Relaxed structures from a DFT study of O on C's site at the 90° Shockley partial in C (Fd-3m)

They can include metastable forms and reference structures, such as a clean host or a free molecule. Learned potentials proposed many of the starting structures, and made any amorphous part.

The defect in the perfect supercell (C575O), relaxed in r2SCAN:
576
Lattice="13.0796 -12.3316 0 13.0796 12.3316 0 0 0 10.0687" pbc="T T T"
C 14.532 -10.278 0
C 10.175 -8.73 0
C 14.532 -8.737 0.002
C 11.628 -8.219 0
C 15.984 -8.226 0.003
C 7.267 -6.677 -0.001
C 11.628 -6.678 0.001
C 15.983 -6.684 0.006
C 8.72 -6.164 0
C 13.081 -6.166 0.002
C 17.433 -6.175 0.01
C 8.72 -4.624 0
C 13.081 -4.625 0.002
C 17.425 -4.629 0.019
C 10.174 -4.111 0.001
C 14.534 -4.111 0.004
C 18.867 -4.121 0.033
C 10.175 -2.571 0.001
C 14.535 -2.57 0.003
C 18.897 -2.569 0.001
C 7.266 -2.057 0
C 11.628 -2.057 0.001
C 15.989 -2.056 0.004
C 7.267 -0.517 0
C 11.628 -0.517 0
C 15.988 -0.514 0.002
C 20.337 -0.483 0.015
C 4.358 -0.004 0
C 8.72 -0.004 0
C 13.081 -0.002 0.001
C 17.44 0.002 0.002
C 21.802 0.015 0
C 4.358 1.536 0.001
C 8.72 1.536 0.001
C 13.081 1.539 -0.001
C 17.44 1.544 0
C 21.801 1.551 0
C 5.811 2.047 0.002
C 10.174 2.05 -0.001
C 14.534 2.054 -0.001
C 18.892 2.062 0
C 5.81 3.585 0.005
C 18.892 3.601 -0.001
C 7.263 4.093 0.007
C 20.346 4.115 -0.001
C 7.258 5.624 0.015
C 8.715 6.129 0.02
C 8.672 7.643 0.07
C 10.879 7.703 1.244
C 12.341 8.22 1.246
C 12.353 -10.276 1.258
C 12.353 -8.734 1.259
C 16.711 -8.74 1.262
C 9.447 -8.217 1.258
C 13.806 -8.222 1.26
C 9.447 -6.678 1.259
C 13.806 -6.681 1.262
C 18.161 -6.688 1.268
C 6.54 -6.164 1.257
C 10.901 -6.165 1.259
C 15.258 -6.168 1.264
C 6.54 -4.624 1.257
C 10.901 -4.625 1.26
C 15.256 -4.626 1.266
C 19.606 -4.634 1.284
C 7.994 -4.111 1.258
C 12.355 -4.111 1.261
C 16.705 -4.113 1.271
C 21.06 -4.121 1.289
C 3.631 -2.57 1.256
C 7.994 -2.571 1.258
C 12.355 -2.571 1.26
C 16.714 -2.569 1.264
C 21.072 -2.568 1.252
C 5.085 -2.057 1.257
C 9.448 -2.058 1.259
C 13.808 -2.057 1.261
C 18.169 -2.054 1.262
C 22.521 -2.054 1.253
C 0.724 -0.515 1.256
C 5.086 -0.517 1.258
C 9.447 -0.517 1.259
C 13.808 -0.515 1.26
C 18.166 -0.51 1.261
C 22.524 -0.509 1.256
C 2.178 -0.002 1.257
C 6.539 -0.004 1.259
C 10.901 -0.004 1.258
C 15.261 -0.001 1.26
C 19.616 0.018 1.265
C 23.978 0.002 1.255
C 2.179 1.539 1.259
C 6.539 1.535 1.26
C 10.901 1.537 1.258
C 15.26 1.541 1.258
C 23.979 1.544 1.257
C 19.617 1.554 1.262
C 7.993 2.047 1.261
C 3.632 2.051 1.26
C 12.354 2.052 1.257
C 16.713 2.057 1.258
C 21.073 2.063 1.259
C 7.993 3.584 1.263
C 12.353 3.594 1.256
C 16.713 3.598 1.257
C 21.073 3.602 1.258
C 5.084 4.103 1.264
C 9.448 4.096 1.262
C 13.806 4.109 1.256
C 18.165 4.114 1.258
C 9.447 5.63 1.266
C 13.805 5.651 1.254
C 18.165 5.654 1.257
C 6.533 6.153 1.272
C 10.894 6.159 1.253
C 15.258 6.166 1.255
C 15.257 7.707 1.254
C 16.711 8.221 1.255
C 12.345 9.761 1.25
C 13.802 10.275 1.253
C 13.079 -10.79 2.516
C 14.532 -10.278 2.517
C 10.174 -8.732 2.517
C 14.532 -8.737 2.519
C 11.627 -8.22 2.518
C 15.985 -8.224 2.521
C 7.266 -6.677 2.516
C 11.627 -6.679 2.518
C 15.985 -6.683 2.523
C 8.72 -6.164 2.517
C 13.08 -6.166 2.52
C 17.437 -6.17 2.526
C 8.72 -4.624 2.517
C 13.08 -4.625 2.521
C 17.435 -4.627 2.529
C 5.813 -4.111 2.515
C 10.174 -4.111 2.518
C 14.532 -4.112 2.523
C 18.886 -4.114 2.533
C 5.813 -2.57 2.516
C 10.175 -2.571 2.518
C 14.535 -2.57 2.521
C 18.893 -2.569 2.522
C 23.25 -2.569 2.51
C 2.905 -2.057 2.514
C 7.267 -2.058 2.517
C 11.629 -2.058 2.518
C 15.988 -2.056 2.522
C 20.345 -2.053 2.514
C 2.905 -0.516 2.515
C 7.267 -0.518 2.518
C 11.628 -0.517 2.517
C 15.987 -0.514 2.52
C 20.345 -0.508 2.517
C 24.705 -0.513 2.513
C -0.001 0 2.514
C 4.359 -0.003 2.517
C 8.721 -0.005 2.518
C 13.082 -0.002 2.518
C 17.44 0.001 2.519
C 21.799 0.004 2.515
C 4.359 1.537 2.518
C 8.721 1.534 2.518
C 13.081 1.539 2.516
C 17.439 1.544 2.518
C 21.799 1.546 2.516
C 5.812 2.05 2.519
C 10.175 2.047 2.517
C 14.534 2.054 2.516
C 18.892 2.063 2.518
C 23.253 2.058 2.516
C 5.812 3.59 2.521
C 10.175 3.586 2.517
C 14.533 3.596 2.515
C 18.892 3.602 2.517
C 7.266 4.102 2.522
C 11.627 4.106 2.514
C 15.986 4.111 2.515
C 20.346 4.115 2.517
C 7.264 5.643 2.525
C 11.626 5.649 2.512
C 15.986 5.652 2.514
C 8.718 6.155 2.521
C 13.078 6.164 2.511
C 17.439 6.167 2.514
C 8.715 7.702 2.525
C 13.074 7.706 2.507
C 17.439 7.708 2.514
C 10.168 8.219 2.509
C 14.53 8.22 2.51
C 14.53 9.761 2.512
C 11.624 10.276 2.511
C 12.353 -10.276 3.775
C 12.354 -8.734 3.776
C 16.713 -8.738 3.779
C 9.447 -8.219 3.775
C 13.807 -8.222 3.777
C 9.447 -6.678 3.776
C 13.807 -6.68 3.779
C 18.166 -6.684 3.783
C 6.539 -6.164 3.774
C 10.901 -6.165 3.777
C 15.26 -6.167 3.781
C 6.539 -4.624 3.775
C 10.901 -4.625 3.777
C 15.261 -4.626 3.783
C 19.62 -4.628 3.786
C 7.993 -4.111 3.775
C 12.355 -4.111 3.779
C 16.714 -4.112 3.786
C 21.074 -4.113 3.769
C 3.632 -2.57 3.773
C 7.994 -2.571 3.776
C 12.355 -2.571 3.778
C 16.716 -2.57 3.781
C 21.074 -2.567 3.772
C 5.086 -2.057 3.774
C 9.447 -2.058 3.776
C 13.809 -2.057 3.779
C 18.169 -2.055 3.781
C 22.526 -2.053 3.77
C 0.726 -0.514 3.773
C 5.086 -0.516 3.775
C 9.448 -0.518 3.776
C 13.808 -0.516 3.777
C 18.168 -0.513 3.778
C 22.526 -0.511 3.772
C 2.179 -0.001 3.774
C 6.54 -0.004 3.776
C 10.902 -0.005 3.776
C 15.261 -0.001 3.777
C 19.62 0.004 3.775
C 23.979 0.002 3.772
C 2.18 1.54 3.776
C 6.54 1.537 3.777
C 10.902 1.534 3.775
C 15.26 1.541 3.776
C 19.619 1.547 3.775
C 23.98 1.543 3.774
C 7.994 2.049 3.777
C 3.633 2.053 3.777
C 12.355 2.051 3.774
C 16.713 2.056 3.776
C 21.073 2.06 3.774
C 7.994 3.589 3.778
C 12.355 3.592 3.772
C 16.712 3.598 3.774
C 21.073 3.6 3.775
C 5.086 4.106 3.78
C 9.449 4.101 3.774
C 13.807 4.109 3.772
C 18.165 4.115 3.774
C 9.448 5.643 3.773
C 13.807 5.65 3.77
C 18.165 5.655 3.774
C 6.54 6.161 3.783
C 10.901 6.162 3.77
C 15.26 6.165 3.771
C 10.902 7.706 3.764
C 15.26 7.707 3.769
C 12.355 8.22 3.766
C 16.712 8.221 3.772
C 12.353 9.762 3.769
C 13.806 10.276 3.771
C 13.08 -10.789 5.033
C 14.533 -10.277 5.034
C 10.174 -8.732 5.033
C 14.534 -8.736 5.036
C 11.627 -8.22 5.034
C 15.987 -8.223 5.037
C 7.266 -6.677 5.033
C 11.628 -6.679 5.035
C 15.988 -6.681 5.039
C 8.72 -6.164 5.034
C 13.081 -6.166 5.037
C 17.442 -6.168 5.042
C 8.72 -4.624 5.034
C 13.083 -4.625 5.038
C 17.446 -4.626 5.045
C 5.812 -4.111 5.033
C 10.174 -4.111 5.035
C 14.537 -4.111 5.04
C 18.9 -4.112 5.049
C 5.813 -2.57 5.033
C 10.175 -2.571 5.035
C 14.537 -2.57 5.039
C 18.899 -2.569 5.041
C 23.255 -2.567 5.026
C 2.906 -2.056 5.031
C 7.266 -2.057 5.034
C 11.629 -2.057 5.036
C 15.991 -2.057 5.04
C 20.35 -2.053 5.035
C 2.906 -0.515 5.033
C 7.267 -0.517 5.035
C 11.628 -0.517 5.035
C 15.989 -0.514 5.037
C 20.347 -0.508 5.032
C 24.707 -0.512 5.03
C 0.001 0.001 5.031
C 4.36 -0.002 5.034
C 8.721 -0.004 5.035
C 13.082 -0.002 5.035
C 17.441 0 5.036
C 21.8 0.005 5.03
C 4.36 1.539 5.035
C 8.721 1.535 5.034
C 13.081 1.539 5.034
C 17.44 1.543 5.034
C 21.8 1.546 5.032
C 10.176 2.046 5.031
C 5.813 2.051 5.036
C 14.534 2.054 5.034
C 18.892 2.063 5.032
C 23.253 2.059 5.032
C 5.814 3.592 5.037
C 10.178 3.583 5.029
C 14.534 3.596 5.032
C 18.892 3.602 5.032
C 7.268 4.105 5.036
C 11.629 4.104 5.029
C 15.986 4.111 5.032
C 20.346 4.115 5.032
C 7.269 5.646 5.037
C 11.631 5.646 5.027
C 15.986 5.652 5.031
C 8.723 6.157 5.026
C 13.083 6.163 5.027
C 17.439 6.167 5.032
C 8.723 7.707 5.004
C 13.088 7.706 5.023
C 17.438 7.708 5.032
C 10.181 8.222 5.018
C 14.536 8.22 5.027
C 14.533 9.762 5.029
C 11.628 10.278 5.027
C 12.354 -10.274 6.291
C 12.354 -8.733 6.293
C 16.714 -8.737 6.295
C 9.447 -8.217 6.292
C 13.808 -8.221 6.294
C 9.447 -6.677 6.292
C 13.808 -6.68 6.296
C 18.17 -6.682 6.299
C 6.539 -6.164 6.292
C 10.901 -6.165 6.293
C 15.263 -6.167 6.298
C 6.539 -4.624 6.292
C 10.901 -4.624 6.294
C 15.267 -4.626 6.301
C 19.639 -4.629 6.308
C 7.993 -4.111 6.293
C 12.355 -4.111 6.295
C 16.726 -4.112 6.305
C 21.093 -4.115 6.272
C 3.632 -2.57 6.291
C 7.994 -2.571 6.293
C 12.356 -2.571 6.295
C 16.721 -2.57 6.3
C 21.082 -2.565 6.293
C 5.086 -2.057 6.292
C 9.447 -2.057 6.293
C 13.809 -2.057 6.296
C 18.176 -2.057 6.301
C 22.529 -2.051 6.286
C 0.728 -0.513 6.29
C 5.086 -0.516 6.292
C 9.447 -0.517 6.293
C 13.809 -0.515 6.294
C 18.169 -0.511 6.295
C 22.528 -0.507 6.287
C 2.18 -0.001 6.291
C 6.54 -0.004 6.293
C 10.901 -0.004 6.293
C 15.262 -0.001 6.294
C 19.617 0.019 6.285
C 23.981 0.004 6.288
C 2.18 1.54 6.293
C 6.54 1.537 6.294
C 10.902 1.536 6.292
C 15.261 1.541 6.293
C 23.981 1.546 6.29
C 19.617 1.554 6.287
C 7.994 2.05 6.293
C 3.634 2.053 6.294
C 12.354 2.052 6.292
C 16.713 2.057 6.292
C 21.073 2.064 6.289
C 7.995 3.589 6.292
C 12.354 3.593 6.29
C 16.713 3.598 6.291
C 21.073 3.602 6.29
C 5.088 4.107 6.296
C 9.453 4.093 6.282
C 13.807 4.109 6.29
C 18.165 4.114 6.291
C 9.457 5.621 6.275
C 13.807 5.65 6.289
C 18.165 5.654 6.291
C 6.545 6.162 6.3
C 10.909 6.158 6.282
C 15.259 6.165 6.29
C 10.929 7.708 6.268
C 15.259 7.707 6.289
C 12.367 8.22 6.276
C 16.712 8.221 6.29
C 12.355 9.763 6.285
C 13.806 10.277 6.288
C 8.854 7.621 7.323
C 13.081 -10.788 7.55
C 10.175 -8.73 7.55
C 23.249 -2.566 7.541
C 2.905 -2.057 7.549
C 20.354 -2.023 7.547
C 20.34 -0.481 7.533
C 24.708 -0.509 7.547
C 0.001 0.001 7.548
C 21.803 0.017 7.544
C 21.802 1.553 7.547
C 18.892 2.063 7.549
C 23.256 2.063 7.549
C 10.175 3.59 7.548
C 14.533 3.596 7.55
C 18.892 3.602 7.55
C 11.627 4.107 7.548
C 15.986 4.111 7.55
C 20.346 4.115 7.55
C 11.627 5.648 7.546
C 15.985 5.652 7.549
C 8.736 6.155 7.526
C 13.079 6.164 7.547
C 17.439 6.167 7.55
C 13.078 7.706 7.545
C 17.438 7.707 7.549
C 10.186 8.216 7.519
C 14.531 8.22 7.548
C 14.531 9.762 7.548
C 11.624 10.278 7.545
C 14.533 -10.277 7.551
C 14.534 -8.735 7.553
C 11.628 -8.218 7.551
C 15.987 -8.224 7.554
C 7.266 -6.677 7.55
C 11.628 -6.678 7.552
C 15.988 -6.681 7.556
C 8.72 -6.164 7.551
C 13.082 -6.165 7.553
C 17.444 -6.172 7.559
C 8.72 -4.624 7.551
C 13.082 -4.625 7.554
C 17.457 -4.628 7.57
C 5.813 -4.111 7.55
C 10.174 -4.111 7.552
C 14.537 -4.112 7.556
C 18.934 -4.113 7.581
C 5.813 -2.57 7.551
C 10.175 -2.571 7.552
C 14.537 -2.57 7.555
C 18.911 -2.567 7.566
C 7.266 -2.057 7.551
C 11.628 -2.057 7.553
C 15.991 -2.056 7.556
C 2.906 -0.516 7.55
C 7.267 -0.517 7.552
C 11.628 -0.517 7.552
C 15.989 -0.514 7.553
C 4.359 -0.003 7.551
C 8.721 -0.004 7.552
C 13.082 -0.002 7.552
C 17.441 0.002 7.553
C 4.359 1.538 7.552
C 8.721 1.537 7.552
C 13.081 1.539 7.551
C 17.44 1.544 7.551
C 10.175 2.05 7.551
C 5.814 2.051 7.553
C 14.534 2.054 7.551
C 5.814 3.591 7.554
C 7.269 4.107 7.553
C 7.27 5.651 7.554
C 12.356 -10.27 8.809
C 12.356 -8.731 8.81
C 16.71 -8.743 8.813
C 9.447 -8.217 8.809
C 13.808 -8.22 8.811
C 9.447 -6.677 8.81
C 13.808 -6.68 8.812
C 18.156 -6.701 8.819
C 6.54 -6.164 8.809
C 10.901 -6.165 8.811
C 15.261 -6.167 8.814
C 6.54 -4.624 8.809
C 10.901 -4.624 8.811
C 15.262 -4.626 8.815
C 7.994 -4.111 8.81
C 12.355 -4.111 8.812
C 16.716 -4.112 8.82
C 3.632 -2.57 8.808
C 7.994 -2.571 8.81
C 12.355 -2.571 8.812
C 16.717 -2.569 8.815
C 21.078 -2.289 8.801
C 5.086 -2.057 8.809
C 9.447 -2.057 8.81
C 13.809 -2.057 8.812
C 18.172 -2.055 8.815
C 22.526 -2.023 8.799
C 0.725 -0.515 8.807
C 5.086 -0.517 8.81
C 9.447 -0.517 8.81
C 13.808 -0.515 8.811
C 18.168 -0.51 8.812
C 22.545 -0.481 8.804
C 2.178 -0.002 8.809
C 6.54 -0.004 8.81
C 10.901 -0.003 8.81
C 15.261 -0.001 8.811
C 19.617 0.015 8.809
C 23.988 0.018 8.806
C 2.179 1.538 8.81
C 6.54 1.536 8.811
C 10.901 1.537 8.809
C 15.261 1.541 8.81
C 19.618 1.551 8.809
C 23.986 1.553 8.808
C 3.631 2.05 8.811
C 7.994 2.05 8.811
C 12.354 2.052 8.809
C 16.713 2.057 8.81
C 21.073 2.062 8.808
C 7.993 3.59 8.812
C 12.353 3.594 8.808
C 16.713 3.598 8.809
C 21.073 3.602 8.809
C 5.081 4.097 8.815
C 9.446 4.107 8.808
C 13.806 4.109 8.808
C 18.166 4.114 8.809
C 9.445 5.651 8.806
C 13.805 5.651 8.806
C 18.165 5.654 8.808
C 6.522 6.129 8.828
C 10.895 6.163 8.805
C 15.258 6.166 8.807
C 10.882 7.703 8.794
C 15.257 7.707 8.806
C 12.342 8.22 8.803
C 16.711 8.221 8.808
C 12.347 9.762 8.803
C 13.802 10.275 8.806
C 19.577 -4.689 8.89
O 20.936 -4.302 9.039
C 10.13 8.219 10.041
C 13.079 -10.79 10.068
C 5.813 -4.111 10.067
C 5.813 -2.57 10.068
C 23.232 -2.567 10.056
C 2.904 -2.057 10.066
C 20.348 -2.023 10.066
C 2.905 -0.516 10.067
C 24.703 -0.511 10.064
C 23.255 2.062 10.067
C 10.173 3.591 10.067
C 14.533 3.596 10.067
C 11.626 4.107 10.066
C 15.986 4.111 10.067
C 11.623 5.649 10.063
C 15.985 5.652 10.066
C 13.076 6.165 10.064
C 17.438 6.167 10.067
C 13.072 7.706 10.061
C 17.438 7.707 10.066
C 14.528 8.22 10.064
C 14.529 9.761 10.064
C 11.616 10.274 10.06
C 13.078 12.331 10.066
